Relaxed structures: Fm-3m Pt(111) on R-3 La4Ti3O12(0001)

4 cells of Pt(111) on 1 of La4Ti3O12(0001), with [01-1] along [1-210]; the film is strained by −0.3% and −0.3% in the plane and +0.6% along its normal. The learned potential PET-MAD placed the film on the substrate, for up to three pairs of terminations. DFT then relaxed up to 6 Å on each side of the interface, with the rest of the substrate held and the rest of the film rigid, and the same atoms of each slab alone.

The interface (La12O36Pt24Ti9), relaxed in r2SCAN+rVV10:
81
Lattice="5.5496 0 0 -2.7748 4.8061 0 0 0 51.2" pbc="T T F"
O 3.93 0.423 6.716
O 1.173 1.196 6.717
La 0 3.211 6.686
O 3.224 3.193 6.716
Ti 2.774 1.603 7.496
La 5.548 0.001 8.624
O -1.185 2.112 8.836
O 1.534 2.727 8.829
O -0.358 4.768 8.827
Ti 0 3.204 9.967
O 0.339 1.615 11.021
O -1.54 3.713 11.024
O 1.22 4.294 11.013
La 2.775 1.602 11.12
Ti 0 0 12.304
O 1.602 0.502 13.119
O 4.314 1.136 13.119
O 2.409 3.168 13.119
La 0 3.204 13.421
La 2.775 1.602 15.12
O 0.366 1.638 15.422
O -1.539 3.67 15.422
O 1.173 4.304 15.422
Ti 0 0 16.238
La 0 3.204 17.421
O 1.549 0.525 17.538
O 4.321 1.079 17.538
O 2.454 3.202 17.538
Ti 2.775 1.602 18.618
O 3.095 0.002 19.697
O 1.229 2.125 19.697
O 4.001 2.679 19.697
La 0 0 19.814
Ti 0 3.204 20.998
O -0.366 1.566 21.813
O 1.602 3.706 21.813
O -1.235 4.34 21.813
La 2.775 1.602 22.115
La 0 0 23.814
O 3.141 0.036 24.116
O 1.236 2.068 24.116
O 3.948 2.702 24.116
Ti 0 3.204 24.931
La 2.775 1.598 26.127
O -0.315 1.581 26.213
O 1.556 3.722 26.224
O -1.222 4.267 26.243
Ti 2.772 4.804 27.271
O 4.013 0.524 28.383
O 1.207 1.07 28.396
O 3.076 3.222 28.418
La -0.003 3.197 28.596
Ti 2.776 1.586 29.73
O -0.319 4.772 30.52
O 4.33 2.102 30.561
O 1.548 2.646 30.597
La 2.779 4.795 30.566
Pt 2.766 0.002 33.035
Pt 1.375 2.426 32.961
Pt 4.172 2.378 32.977
Pt 2.787 4.782 33.244
Pt 0.048 2.588 35.341
Pt 2.82 2.64 35.346
Pt 1.457 0.217 35.464
Pt 4.139 0.221 35.457
Pt 0.018 0.735 37.689
Pt 2.793 0.746 37.734
Pt -1.358 3.131 37.657
Pt 1.412 3.132 37.655
Pt 1.392 1.49 39.947
Pt 4.166 1.49 39.947
Pt 0.004 3.893 39.947
Pt 2.779 3.893 39.947
Pt 0.005 2.292 42.208
Pt 2.779 2.292 42.208
Pt -1.383 4.695 42.208
Pt 1.392 4.695 42.208
Pt 0.001 0.693 44.508
Pt 2.776 0.693 44.508
Pt -1.386 3.096 44.508
Pt 1.389 3.096 44.508

The strained slab of Fm-3m Pt(111) alone (Pt24), relaxed in r2SCAN+rVV10:
24
Lattice="5.5496 0 0 -2.7748 4.8061 0 0 0 25.6" pbc="T T F"
Pt 1.544 1.296 7.118
Pt 4.318 1.296 7.118
Pt 0.156 3.699 7.118
Pt 2.931 3.699 7.118
Pt 0.115 2.119 9.418
Pt 2.89 2.119 9.418
Pt -1.272 4.523 9.418
Pt 1.503 4.523 9.418
Pt 0.049 0.555 11.678
Pt 2.824 0.555 11.678
Pt -1.338 2.958 11.678
Pt 1.436 2.958 11.678
Pt 1.417 1.368 13.929
Pt 4.191 1.368 13.929
Pt 0.029 3.771 13.929
Pt 2.804 3.771 13.929
Pt 0.03 2.169 16.19
Pt 2.804 2.169 16.19
Pt -1.358 4.572 16.19
Pt 1.417 4.572 16.19
Pt 0.026 0.57 18.49
Pt 2.801 0.57 18.49
Pt -1.361 2.973 18.49
Pt 1.414 2.973 18.49
